Relaxed structures from a DFT study of NH2 on Se's site in free-standing monolayer 2H-WSe2

They can include metastable forms and reference structures, such as a clean host or a free molecule. Learned potentials proposed many of the starting structures, and made any amorphous part.

A slab (H2NSe71W36, charge -1), relaxed in HSE06:
110
Lattice="19.7233 0 0 -9.8616 17.0809 0 0 0 19" pbc="T T F"
Se -0.113 1.963 7.566
Se -4.807 16.06 7.616
Se 16.368 1.912 7.736
Se 1.634 4.747 7.732
Se -1.69 4.796 7.736
Se 8.211 16.139 7.732
Se 3.26 1.838 7.801
Se 6.564 1.866 7.804
Se 9.853 1.893 7.808
Se 13.12 1.903 7.798
Se 4.919 4.713 7.794
Se 8.199 4.73 7.823
Se 11.481 4.752 7.816
Se 14.757 4.765 7.79
Se -3.306 7.613 7.798
Se -0.003 7.604 7.779
Se 3.29 7.571 7.808
Se 6.571 7.583 7.818
Se 9.851 7.598 7.822
Se 13.131 7.609 7.816
Se -4.931 10.448 7.808
Se -1.631 10.436 7.803
Se 1.658 10.431 7.808
Se 4.942 10.432 7.815
Se 8.224 10.446 7.818
Se 11.509 10.462 7.823
Se -6.552 13.309 7.804
Se -3.262 13.27 7.821
Se 0.024 13.271 7.803
Se 3.301 13.276 7.808
Se 6.593 13.293 7.808
Se 9.883 13.31 7.794
Se -1.618 16.117 7.821
Se 1.652 16.122 7.803
Se 4.918 16.128 7.779
Se -8.18 16.185 7.801
H 1.511 1.025 9.281
W 18.059 2.858 9.342
W 16.438 0.017 9.41
W -0.083 0.166 9.358
W 1.458 2.835 9.357
W 4.898 2.822 9.446
W 14.776 2.86 9.44
W 3.258 5.646 9.446
W -0.014 5.683 9.41
W 16.417 5.701 9.44
W -8.213 14.274 9.446
W 8.244 14.284 9.446
W -6.269 16.905 9.424
W 9.888 0.001 9.471
W 13.155 0.001 9.456
W 8.209 2.82 9.472
W 11.491 2.849 9.471
W 6.547 5.678 9.472
W 9.843 5.696 9.48
W 13.132 5.703 9.469
W -1.642 8.534 9.456
W 1.641 8.524 9.458
W 4.928 8.529 9.474
W 8.211 8.544 9.481
W -4.939 8.552 9.471
W 11.494 8.555 9.48
W -6.555 11.408 9.472
W -3.274 11.363 9.471
W 0.016 11.377 9.469
W 3.3 11.38 9.472
W 6.583 11.395 9.474
W 9.861 11.419 9.472
W -1.606 14.212 9.469
W 1.66 14.225 9.469
W 4.944 14.244 9.458
W -4.886 14.313 9.458
W -3.334 17.002 9.458
N -0.141 1.979 10.424
Se 3.173 1.837 11.014
Se -8.222 16.261 11.014
Se 6.537 1.864 11.116
Se 9.854 1.891 11.137
Se 13.153 1.902 11.117
Se 16.468 1.916 11.063
Se -1.643 4.707 11.063
Se 1.58 4.668 11.085
Se 4.892 4.697 11.119
Se 8.191 4.724 11.13
Se 11.492 4.747 11.134
Se 14.787 4.748 11.113
Se 3.272 7.547 11.114
Se -3.288 7.585 11.117
Se -0.005 7.557 11.103
Se 6.562 7.577 11.136
Se 9.852 7.597 11.141
Se 13.141 7.602 11.134
Se -4.928 10.448 11.137
Se -1.629 10.421 11.129
Se 1.655 10.418 11.126
Se 4.939 10.433 11.134
Se 8.224 10.456 11.136
Se 11.51 10.472 11.13
Se -6.564 13.334 11.116
Se -3.271 13.278 11.113
Se 0.024 13.271 11.137
Se 3.31 13.285 11.126
Se 6.605 13.32 11.114
Se 9.883 13.343 11.119
Se -1.63 16.122 11.113
Se 1.665 16.127 11.129
Se 4.958 16.153 11.103
Se 8.253 16.226 11.086
Se -4.846 16.082 11.276
H -0.136 1.976 11.434

A slab (H2NSe71W36, charge -1), relaxed in HSE06:
110
Lattice="19.7233 0 0 -9.8616 17.0809 0 0 0 19" pbc="T T F"
Se -8.162 16.085 7.433
Se 8.163 16.085 7.433
Se 0 1.913 7.5
Se -4.924 10.429 7.55
Se 4.924 10.429 7.55
Se 8.212 10.417 7.539
Se 11.512 10.417 7.539
Se -6.556 13.263 7.517
Se -3.278 13.287 7.547
Se 3.278 13.287 7.547
Se 6.556 13.263 7.517
Se 9.862 13.257 7.502
Se -4.921 16.141 7.54
Se 4.922 16.141 7.54
Se 3.237 1.931 7.588
Se 6.55 1.908 7.588
Se 9.862 1.903 7.586
Se 13.174 1.908 7.588
Se 16.487 1.931 7.588
Se -1.636 4.728 7.595
Se 1.636 4.728 7.595
Se 4.921 4.735 7.582
Se 8.213 4.736 7.584
Se 11.511 4.736 7.584
Se 14.803 4.735 7.582
Se -3.282 7.589 7.564
Se 0 7.593 7.563
Se 3.282 7.589 7.564
Se 6.569 7.576 7.568
Se 9.862 7.574 7.566
Se 13.155 7.576 7.568
Se -1.641 10.44 7.557
Se 1.641 10.44 7.557
Se 0 13.293 7.558
Se -1.642 16.143 7.569
Se 1.643 16.143 7.569
W 9.862 17.018 8.984
W -8.212 14.226 9.146
W 8.213 14.226 9.146
W 9.862 0 9.237
W 8.209 2.843 9.246
W 11.515 2.843 9.246
W -3.292 5.706 9.237
W 0 5.715 9.238
W 3.293 5.706 9.237
W 6.566 5.687 9.24
W 9.862 5.687 9.239
W 13.157 5.687 9.24
W -4.927 8.542 9.222
W -1.641 8.548 9.224
W 1.641 8.547 9.224
W 4.927 8.542 9.222
W 8.217 8.534 9.218
W 11.507 8.534 9.218
W -6.573 11.385 9.198
W -3.288 11.391 9.212
W 0 11.394 9.217
W 3.288 11.391 9.212
W 6.574 11.385 9.198
W 9.862 11.376 9.184
W -4.934 14.233 9.193
W -1.645 14.238 9.219
W 1.645 14.238 9.219
W 4.935 14.233 9.193
W -6.601 17.062 9.174
W -3.297 17.078 9.227
W 3.297 17.078 9.227
W 6.601 17.062 9.174
W -1.534 2.84 9.273
W 1.534 2.84 9.273
W 4.896 2.851 9.25
W 14.828 2.851 9.25
N 0 2.392 10.74
Se -6.595 13.3 10.843
Se 6.596 13.3 10.843
Se 9.862 13.296 10.813
Se -8.292 16.167 10.782
Se 8.293 16.167 10.782
Se 3.213 1.86 10.884
Se 6.548 1.889 10.898
Se 9.862 1.893 10.902
Se 13.175 1.889 10.898
Se 16.51 1.86 10.884
Se 4.919 4.745 10.908
Se 8.214 4.743 10.902
Se 11.51 4.743 10.902
Se 14.804 4.745 10.908
Se -1.65 4.774 10.897
Se 1.651 4.774 10.897
Se -3.286 7.609 10.891
Se 0 7.612 10.894
Se 3.287 7.609 10.891
Se 6.572 7.597 10.886
Se 9.862 7.596 10.885
Se 13.152 7.597 10.886
Se -4.937 10.45 10.871
Se 4.937 10.45 10.871
Se 8.222 10.447 10.861
Se 11.502 10.447 10.861
Se -1.646 10.451 10.878
Se 1.647 10.451 10.878
Se -3.301 13.292 10.868
Se 0 13.29 10.879
Se 3.302 13.292 10.868
Se -4.968 16.127 10.856
Se -1.653 16.128 10.889
Se 1.653 16.128 10.889
Se 4.969 16.127 10.856
H 0.001 1.433 11.052
H 0 2.992 11.567

A slab (H2NSe71W36, charge -2, net moment 1 μB), relaxed in r2SCAN+rVV10:
110
Lattice="19.7951 0 0 -9.8975 17.143 0 0 0 19" pbc="T T F"
Se 0 1.878 7.318
Se -8.205 16.155 7.418
Se 8.207 16.155 7.419
Se -3.289 7.612 7.548
Se 3.291 7.612 7.548
Se -4.942 10.466 7.545
Se 4.943 10.466 7.545
Se 8.243 10.462 7.534
Se 11.553 10.462 7.533
Se -6.582 13.319 7.51
Se -3.291 13.335 7.539
Se 0.001 13.335 7.548
Se 3.292 13.335 7.539
Se 6.583 13.319 7.51
Se 9.898 13.313 7.49
Se -4.941 16.207 7.525
Se 4.943 16.207 7.526
Se 6.587 1.909 7.562
Se 9.898 1.906 7.575
Se 13.209 1.909 7.563
Se 3.239 1.966 7.597
Se 16.557 1.966 7.597
Se -1.65 4.709 7.612
Se 1.652 4.708 7.612
Se 4.955 4.755 7.57
Se 8.249 4.751 7.576
Se 11.547 4.751 7.576
Se 14.842 4.755 7.57
Se 0.001 7.593 7.558
Se 6.596 7.607 7.563
Se 9.898 7.605 7.559
Se 13.201 7.607 7.563
Se -1.645 10.469 7.553
Se 1.647 10.469 7.553
Se -1.648 16.198 7.56
Se 1.65 16.198 7.56
W 0.002 0.003 8.964
W -8.249 14.288 9.14
W 8.251 14.288 9.14
W 6.588 0.003 9.218
W 13.208 0.003 9.218
W 8.239 2.842 9.24
W 11.557 2.842 9.24
W 4.967 2.871 9.242
W 14.83 2.871 9.242
W 0.001 5.714 9.238
W 3.338 5.736 9.23
W 6.598 5.708 9.235
W 9.898 5.71 9.234
W 13.198 5.708 9.235
W 16.459 5.735 9.23
W -4.935 8.569 9.218
W -1.646 8.564 9.221
W 1.647 8.564 9.221
W 4.936 8.569 9.218
W 8.251 8.572 9.215
W 11.546 8.572 9.215
W -6.598 11.433 9.194
W -3.3 11.432 9.207
W 0.001 11.433 9.213
W 3.301 11.432 9.207
W 6.6 11.433 9.194
W 9.898 11.427 9.182
W -4.953 14.293 9.186
W -1.648 14.285 9.212
W 1.65 14.285 9.213
W 4.955 14.293 9.186
W -6.631 17.129 9.157
W 0.001 17.141 9.23
W 6.632 17.129 9.157
W 1.381 2.75 9.254
W -1.381 2.751 9.254
Se 3.202 1.898 10.844
Se 16.594 1.898 10.844
Se -6.62 13.359 10.839
Se 6.622 13.359 10.839
Se 9.898 13.354 10.814
Se -8.325 16.247 10.769
Se -4.995 16.199 10.848
Se 4.996 16.199 10.849
Se 8.327 16.247 10.769
Se 6.584 1.887 10.908
Se 9.898 1.896 10.9
Se 13.212 1.887 10.908
N 0 2.36 10.874
Se -1.67 4.754 10.876
Se 1.672 4.753 10.876
Se 4.951 4.762 10.906
Se 8.249 4.756 10.899
Se 11.548 4.756 10.899
Se 14.845 4.762 10.906
Se -3.294 7.629 10.898
Se 0.001 7.613 10.895
Se 3.296 7.629 10.898
Se 6.599 7.628 10.883
Se 9.898 7.627 10.885
Se 13.198 7.628 10.883
Se -4.954 10.487 10.868
Se -1.651 10.481 10.874
Se 1.652 10.481 10.874
Se 4.956 10.487 10.868
Se 8.252 10.492 10.86
Se 11.544 10.492 10.86
Se -3.314 13.342 10.864
Se 0.001 13.335 10.878
Se 3.316 13.342 10.865
Se -1.661 16.185 10.882
Se 1.662 16.185 10.883
H -0.001 1.41 11.224
H -0.001 2.991 11.682

A slab (H2NSe71W36, charge -2, net moment 1 μB), relaxed in r2SCAN+rVV10:
110
Lattice="19.7951 0 0 -9.8975 17.143 0 0 0 19" pbc="T T F"
Se -0.007 1.898 7.176
Se -1.658 4.762 7.346
Se 6.585 13.319 7.349
Se 9.906 13.318 7.343
Se -8.255 16.186 7.345
Se 8.248 16.201 7.326
Se 3.298 1.91 7.35
Se 6.597 1.906 7.402
Se 9.902 1.903 7.418
Se 13.201 1.899 7.4
Se 16.492 1.886 7.368
Se 1.655 4.754 7.353
Se 4.952 4.76 7.399
Se 8.25 4.759 7.414
Se 11.548 4.758 7.415
Se 14.845 4.764 7.384
Se -3.299 7.616 7.394
Se 0.002 7.625 7.38
Se 3.302 7.613 7.399
Se 6.597 7.615 7.408
Se 9.899 7.615 7.408
Se 13.197 7.619 7.408
Se -4.946 10.475 7.405
Se -1.647 10.478 7.402
Se 1.652 10.477 7.405
Se 4.947 10.469 7.398
Se 8.247 10.47 7.397
Se 11.553 10.47 7.393
Se -6.599 13.334 7.385
Se -3.295 13.332 7.403
Se 0.005 13.334 7.408
Se 3.302 13.338 7.404
Se -4.939 16.185 7.375
Se -1.642 16.191 7.411
Se 1.664 16.191 7.413
Se 4.971 16.198 7.409
W 8.244 14.303 8.949
W 3.292 0.007 9.01
W -0.029 0.093 8.961
W -1.57 2.811 8.954
W 1.561 2.803 8.96
W 4.923 2.848 9.047
W 14.863 2.864 9.037
W -3.29 5.696 9.04
W 0.002 5.696 9.014
W 3.281 5.694 9.047
W 6.596 11.443 9.047
W 9.905 11.44 9.039
W 4.978 14.275 9.047
W 11.523 14.295 9.019
W 6.587 0 9.058
W 13.213 0.007 9.07
W 16.576 0 9.074
W 8.241 2.854 9.074
W 11.562 2.851 9.073
W 6.597 5.71 9.07
W 9.896 5.716 9.075
W 13.211 5.712 9.065
W -4.942 8.565 9.065
W -1.647 8.564 9.054
W 1.65 8.56 9.056
W 4.946 8.569 9.067
W 8.25 8.567 9.066
W 11.545 8.576 9.068
W -6.604 11.436 9.056
W -3.295 11.428 9.065
W 0 11.428 9.067
W 3.308 11.428 9.063
W -4.957 14.292 9.05
W -1.646 14.282 9.069
W 1.654 14.286 9.072
W 0.011 17.139 9.075
N -0.012 1.897 10.002
Se 3.205 1.901 10.671
Se 6.568 1.901 10.721
Se 9.903 1.903 10.733
Se 13.236 1.91 10.726
Se 16.586 1.934 10.683
Se -1.61 4.684 10.667
Se 1.605 4.678 10.672
Se 4.926 4.746 10.714
Se 8.243 4.759 10.736
Se 11.558 4.761 10.73
Se 14.871 4.752 10.717
Se -3.286 7.594 10.715
Se 0.001 7.585 10.702
Se 3.288 7.596 10.718
Se 6.594 7.618 10.73
Se 9.898 7.624 10.734
Se 13.201 7.62 10.727
Se -4.952 10.479 10.721
Se -1.648 10.465 10.724
Se 1.654 10.467 10.721
Se 4.96 10.485 10.724
Se 8.252 10.495 10.706
Se 11.539 10.495 10.72
Se -3.311 13.338 10.723
Se 0.003 13.33 10.734
Se 3.324 13.339 10.719
Se -6.629 13.36 10.702
Se 6.654 13.38 10.694
Se 9.86 13.385 10.674
Se -4.98 16.201 10.703
Se -1.658 16.193 10.726
Se 1.669 16.191 10.734
Se 4.994 16.192 10.713
Se -8.296 16.257 10.653
Se 8.362 16.413 10.837
H -0.098 1.832 11.026
H 18.503 0.663 11.824

A slab (H2NSe71W36, charge -2, net moment 1 μB), relaxed in r2SCAN+rVV10:
110
Lattice="19.7951 0 0 -9.8975 17.143 0 0 0 19" pbc="T T F"
Se -0.086 1.955 7.57
Se -4.864 16.14 7.564
Se 16.442 1.914 7.747
Se -1.684 4.805 7.747
Se 1.652 4.759 7.744
Se 8.251 16.191 7.743
Se 3.3 1.851 7.792
Se 6.607 1.879 7.813
Se 9.899 1.904 7.82
Se 13.179 1.905 7.812
Se 4.945 4.733 7.811
Se 8.236 4.751 7.83
Se 11.533 4.767 7.83
Se 14.82 4.778 7.802
Se -3.308 7.636 7.812
Se 0.002 7.632 7.793
Se 3.305 7.602 7.821
Se 6.597 7.611 7.834
Se 9.892 7.622 7.84
Se 13.186 7.63 7.83
Se -4.947 10.477 7.82
Se -1.638 10.478 7.809
Se 1.66 10.475 7.822
Se 4.958 10.471 7.827
Se 8.254 10.482 7.834
Se 11.551 10.492 7.83
Se -6.573 13.34 7.812
Se 0.007 13.33 7.819
Se 3.306 13.326 7.822
Se 6.616 13.338 7.821
Se 9.921 13.351 7.81
Se -8.2 16.218 7.792
Se 1.654 16.18 7.808
Se 4.939 16.184 7.794
Se -3.309 13.333 7.853
Se -1.655 16.202 7.854
H 1.539 1.016 9.286
W -1.65 2.858 9.35
W 16.509 0.011 9.422
W -0.054 0.135 9.365
W 1.506 2.837 9.365
W -0.002 5.698 9.422
W -6.29 16.966 9.435
W 9.941 0.011 9.486
W 4.937 2.826 9.459
W 8.261 2.845 9.488
W 11.543 2.857 9.487
W 14.843 2.866 9.454
W 3.27 5.67 9.46
W 6.583 5.696 9.488
W 9.881 5.708 9.497
W 13.191 5.718 9.485
W 16.487 5.714 9.454
W -4.95 8.576 9.487
W -1.641 8.574 9.471
W 1.649 8.559 9.473
W 4.946 8.566 9.49
W 8.243 8.575 9.498
W 11.545 8.589 9.497
W -6.582 11.426 9.488
W -3.287 11.388 9.486
W 0.005 11.423 9.484
W 3.312 11.422 9.487
W 6.602 11.435 9.49
W 9.906 11.452 9.488
W -8.228 14.312 9.459
W -1.631 14.276 9.484
W 1.658 14.286 9.484
W 4.959 14.293 9.473
W 8.273 14.334 9.46
W -4.958 14.443 9.471
W -3.445 17.072 9.471
W 3.301 17.136 9.471
N -0.111 1.969 10.422
Se 3.206 1.847 11.043
Se -8.244 16.301 11.043
Se 6.577 1.876 11.136
Se 13.214 1.903 11.132
Se 16.549 1.917 11.075
Se -1.634 4.71 11.075
Se 1.595 4.674 11.096
Se 4.915 4.715 11.13
Se 14.853 4.759 11.129
Se -3.289 7.607 11.132
Se -0.001 7.583 11.116
Se 3.285 7.578 11.132
Se 1.656 10.462 11.143
Se -3.32 13.342 11.11
Se 3.315 13.336 11.143
Se -6.586 13.368 11.136
Se 6.628 13.367 11.131
Se 9.921 13.386 11.131
Se -1.668 16.207 11.109
Se 4.98 16.211 11.116
Se 8.297 16.282 11.097
Se 9.901 1.902 11.157
Se 8.228 4.745 11.155
Se 11.544 4.761 11.152
Se 6.588 7.605 11.153
Se 9.894 7.622 11.156
Se 13.197 7.623 11.152
Se -4.944 10.477 11.156
Se -1.635 10.463 11.154
Se 4.955 10.473 11.153
Se 8.255 10.493 11.152
Se 11.552 10.503 11.154
Se 0.007 13.33 11.151
Se 1.669 16.185 11.154
H -0.11 1.969 11.436
Se -4.906 16.164 11.352

A slab (H2NSe71W36, charge +1), relaxed in HSE06:
110
Lattice="19.7233 0 0 -9.8616 17.0809 0 0 0 19" pbc="T T F"
Se -0.031 1.916 7.58
Se 3.317 1.927 7.727
Se 16.415 1.907 7.74
Se -1.663 4.758 7.74
Se 1.646 4.755 7.735
Se -8.228 16.092 7.727
Se 8.21 16.125 7.735
Se 6.579 1.906 7.789
Se 9.859 1.905 7.802
Se 13.14 1.906 7.79
Se 4.936 4.759 7.784
Se 8.217 4.751 7.806
Se 11.498 4.75 7.806
Se 14.779 4.753 7.785
Se -3.298 7.595 7.79
Se -0.006 7.605 7.773
Se 3.286 7.593 7.793
Se 6.573 7.597 7.806
Se 9.857 7.594 7.811
Se 13.14 7.595 7.806
Se -4.938 10.436 7.802
Se -1.651 10.442 7.796
Se 1.64 10.442 7.796
Se 4.929 10.439 7.804
Se 8.212 10.436 7.806
Se 11.499 10.436 7.806
Se -6.579 13.277 7.788
Se -3.291 13.284 7.796
Se -0.005 13.288 7.798
Se 3.282 13.285 7.796
Se 6.572 13.285 7.793
Se 9.852 13.273 7.784
Se -4.92 16.126 7.762
Se -1.645 16.136 7.796
Se 1.637 16.136 7.796
Se 4.916 16.131 7.772
H 1.659 0.94 9.262
W 6.558 0.005 9.447
W 13.152 0.007 9.449
W 16.445 0.011 9.407
W -0.029 0.081 9.354
W -1.595 2.819 9.351
W 1.559 2.831 9.354
W 14.804 2.85 9.437
W 4.921 2.858 9.436
W -0.005 5.68 9.407
W 3.268 5.674 9.438
W 16.439 5.682 9.437
W -1.649 8.534 9.449
W 1.635 8.535 9.449
W -4.944 14.245 9.447
W 4.931 14.244 9.449
W 11.49 14.237 9.436
W 8.225 14.26 9.437
W -6.569 17.078 9.405
W 9.857 0.007 9.46
W 8.211 2.849 9.464
W 11.506 2.85 9.464
W 6.566 5.697 9.464
W 9.857 5.696 9.472
W 13.147 5.694 9.463
W 4.924 8.538 9.465
W 8.213 8.543 9.473
W 11.5 8.543 9.472
W 14.789 8.538 9.464
W -3.295 11.387 9.46
W -0.005 11.388 9.459
W 3.283 11.389 9.461
W 6.573 11.394 9.464
W 9.854 11.392 9.464
W 13.143 11.392 9.463
W -1.651 14.238 9.458
W 1.64 14.238 9.458
N -0.035 1.918 10.408
Se 3.227 1.917 11.071
Se 6.55 1.902 11.112
Se 9.859 1.901 11.125
Se 13.168 1.902 11.112
Se 16.505 1.906 11.063
Se -1.616 4.681 11.063
Se 1.597 4.682 11.071
Se 4.908 4.741 11.111
Se 8.208 4.745 11.129
Se 11.507 4.745 11.13
Se 14.806 4.737 11.11
Se -3.281 7.572 11.113
Se -0.007 7.563 11.097
Se 3.268 7.57 11.111
Se 6.564 7.592 11.131
Se 9.857 7.594 11.136
Se 13.15 7.59 11.13
Se -4.935 10.439 11.125
Se -1.648 10.431 11.117
Se 1.637 10.431 11.118
Se 4.925 10.441 11.125
Se 8.212 10.447 11.131
Se 11.5 10.447 11.129
Se -6.59 13.304 11.112
Se -3.3 13.293 11.116
Se -0.005 13.288 11.12
Se 3.29 13.294 11.118
Se 6.583 13.312 11.11
Se 9.854 13.306 11.11
Se -4.956 16.146 11.104
Se -1.657 16.139 11.116
Se 1.648 16.139 11.117
Se -8.265 16.174 11.071
Se 4.952 16.152 11.097
Se 8.249 16.204 11.07
H -0.029 1.914 11.42

A slab (H2NSe71W36, net moment 1 μB), relaxed in HSE06:
110
Lattice="19.7233 0 0 -9.8616 17.0809 0 0 0 19" pbc="T T F"
Se -8.156 16.089 7.496
Se 8.156 16.089 7.496
Se 0 1.889 7.59
Se 3.253 1.933 7.624
Se 6.56 1.91 7.628
Se 9.862 1.905 7.629
Se 13.164 1.91 7.629
Se 16.471 1.933 7.624
Se -1.642 4.741 7.622
Se 1.642 4.741 7.622
Se 4.926 4.742 7.623
Se 8.216 4.741 7.623
Se 11.508 4.741 7.623
Se 14.797 4.742 7.624
Se -3.285 7.591 7.608
Se 0 7.598 7.606
Se 3.285 7.591 7.608
Se 6.571 7.583 7.61
Se 9.862 7.581 7.609
Se 13.153 7.583 7.61
Se -4.924 10.434 7.599
Se -1.642 10.444 7.603
Se 1.642 10.444 7.603
Se 4.924 10.434 7.598
Se 8.213 10.424 7.589
Se 11.511 10.424 7.589
Se -6.556 13.267 7.575
Se -3.281 13.292 7.6
Se 0 13.296 7.608
Se 3.281 13.292 7.6
Se 6.556 13.267 7.575
Se 9.862 13.267 7.565
Se -4.925 16.147 7.603
Se -1.643 16.145 7.617
Se 1.643 16.145 7.617
Se 4.925 16.147 7.603
W 9.862 16.969 9.073
W 3.264 0.011 9.243
W 16.46 0.011 9.243
W 9.862 11.38 9.24
W -8.208 14.23 9.213
W 8.208 14.23 9.213
W 6.569 0.006 9.278
W 9.862 0.004 9.284
W 13.154 0.006 9.278
W 8.211 2.85 9.289
W 11.513 2.85 9.289
W -1.585 2.858 9.297
W 1.586 2.858 9.297
W 4.905 2.85 9.291
W 14.818 2.85 9.291
W -3.288 5.703 9.279
W 0 5.708 9.274
W 3.288 5.703 9.278
W 6.571 5.694 9.282
W 9.862 5.693 9.281
W 13.152 5.694 9.282
W -4.929 8.543 9.267
W -1.643 8.548 9.268
W 1.643 8.548 9.268
W 4.929 8.543 9.267
W 8.217 8.538 9.264
W 11.507 8.538 9.264
W -6.573 11.385 9.251
W -3.287 11.394 9.262
W 0 11.395 9.266
W 3.288 11.394 9.262
W 6.574 11.385 9.251
W -4.936 14.235 9.252
W -1.645 14.242 9.27
W 1.646 14.242 9.27
W 4.936 14.235 9.252
N 0 2.303 10.667
Se 3.231 1.888 10.936
Se 6.558 1.898 10.946
Se 9.862 1.9 10.947
Se 13.166 1.898 10.946
Se 16.493 1.888 10.937
Se 8.216 4.749 10.946
Se 11.508 4.749 10.946
Se -1.646 4.773 10.942
Se 1.647 4.773 10.941
Se 4.925 4.75 10.946
Se 14.799 4.75 10.946
Se -3.287 7.607 10.933
Se 0 7.608 10.933
Se 3.287 7.607 10.933
Se 6.574 7.6 10.932
Se 9.862 7.599 10.931
Se 13.15 7.6 10.933
Se -4.934 10.447 10.921
Se -1.645 10.449 10.926
Se 1.646 10.449 10.926
Se 4.935 10.447 10.921
Se 8.222 10.446 10.913
Se 11.502 10.446 10.913
Se -6.589 13.292 10.903
Se -3.297 13.292 10.923
Se 0 13.291 10.929
Se 3.298 13.292 10.923
Se 6.59 13.292 10.903
Se 9.862 13.293 10.875
Se -4.958 16.135 10.913
Se -1.65 16.134 10.939
Se 1.65 16.134 10.939
Se 4.959 16.135 10.913
Se -8.264 16.151 10.858
Se 8.264 16.151 10.858
H 0 1.348 11.014
H 0 2.88 11.504

A slab (H2NSe71W36, net moment 1 μB), relaxed in HSE06:
110
Lattice="19.7233 0 0 -9.8616 17.0809 0 0 0 19" pbc="T T F"
Se -0.089 1.949 7.569
Se 16.385 1.909 7.736
Se 1.64 4.746 7.733
Se -1.679 4.783 7.736
Se -4.827 16.072 7.706
Se 8.216 16.134 7.733
Se 3.287 1.876 7.772
Se 6.58 1.883 7.799
Se 9.861 1.896 7.807
Se 13.131 1.903 7.794
Se 4.929 4.731 7.793
Se 8.212 4.74 7.816
Se 11.492 4.75 7.812
Se 14.768 4.759 7.788
Se -3.3 7.604 7.794
Se 0 7.601 7.777
Se 3.292 7.577 7.803
Se 6.575 7.587 7.814
Se 9.856 7.595 7.818
Se 13.137 7.601 7.812
Se -4.93 10.44 7.807
Se -1.632 10.432 7.801
Se 1.657 10.432 7.803
Se 4.941 10.432 7.812
Se 8.222 10.44 7.814
Se 11.506 10.446 7.816
Se -6.559 13.287 7.799
Se -3.259 13.261 7.805
Se 0.021 13.273 7.803
Se 3.3 13.277 7.803
Se 6.589 13.288 7.803
Se 9.872 13.294 7.793
Se -8.199 16.144 7.772
Se -1.609 16.119 7.805
Se 1.654 16.125 7.801
Se 4.923 16.127 7.777
H 1.553 1.001 9.27
W -1.642 2.846 9.344
W 16.444 0.014 9.409
W -0.064 0.141 9.356
W 1.489 2.831 9.357
W 4.921 2.833 9.443
W 14.789 2.855 9.439
W -0.008 5.679 9.409
W 3.262 5.655 9.444
W 16.427 5.693 9.439
W -8.211 14.249 9.443
W 8.239 14.276 9.443
W -6.381 16.969 9.418
W 13.159 0.003 9.454
W 8.213 2.834 9.469
W 11.502 2.848 9.469
W 6.559 5.685 9.47
W 9.853 5.695 9.478
W 13.141 5.698 9.467
W -4.934 8.543 9.469
W -1.641 8.53 9.454
W 1.643 8.525 9.456
W 4.93 8.529 9.471
W 8.215 8.542 9.479
W 11.5 8.547 9.478
W -6.566 11.398 9.469
W -3.274 11.37 9.467
W 0.014 11.376 9.466
W 3.298 11.381 9.469
W 6.583 11.393 9.471
W 9.862 11.405 9.47
W -4.897 14.24 9.455
W -1.618 14.219 9.465
W 1.66 14.228 9.466
W 4.944 14.243 9.455
W -3.276 17.049 9.455
W 0.021 17.078 9.467
N -0.109 1.961 10.42
Se 3.199 1.87 11.039
Se -8.238 16.222 11.039
Se 6.552 1.88 11.114
Se 9.862 1.893 11.132
Se 13.163 1.901 11.116
Se 16.483 1.912 11.063
Se -1.633 4.697 11.063
Se 1.588 4.669 11.081
Se 4.901 4.713 11.114
Se 8.204 4.734 11.131
Se 11.502 4.745 11.133
Se 14.797 4.742 11.112
Se -3.283 7.578 11.116
Se -0.002 7.556 11.101
Se 3.274 7.554 11.114
Se 6.566 7.581 11.135
Se 9.857 7.594 11.14
Se 13.147 7.594 11.133
Se -4.927 10.44 11.132
Se -1.63 10.419 11.125
Se 1.653 10.42 11.125
Se 4.938 10.434 11.131
Se 8.223 10.451 11.135
Se 11.507 10.456 11.131
Se -6.571 13.313 11.114
Se -3.268 13.269 11.121
Se 0.02 13.273 11.129
Se 3.308 13.286 11.125
Se 6.6 13.316 11.114
Se 9.874 13.327 11.114
Se -1.62 16.123 11.121
Se 1.667 16.129 11.125
Se 4.961 16.152 11.101
Se 8.256 16.218 11.081
Se -4.863 16.093 11.178
H -0.103 1.957 11.431
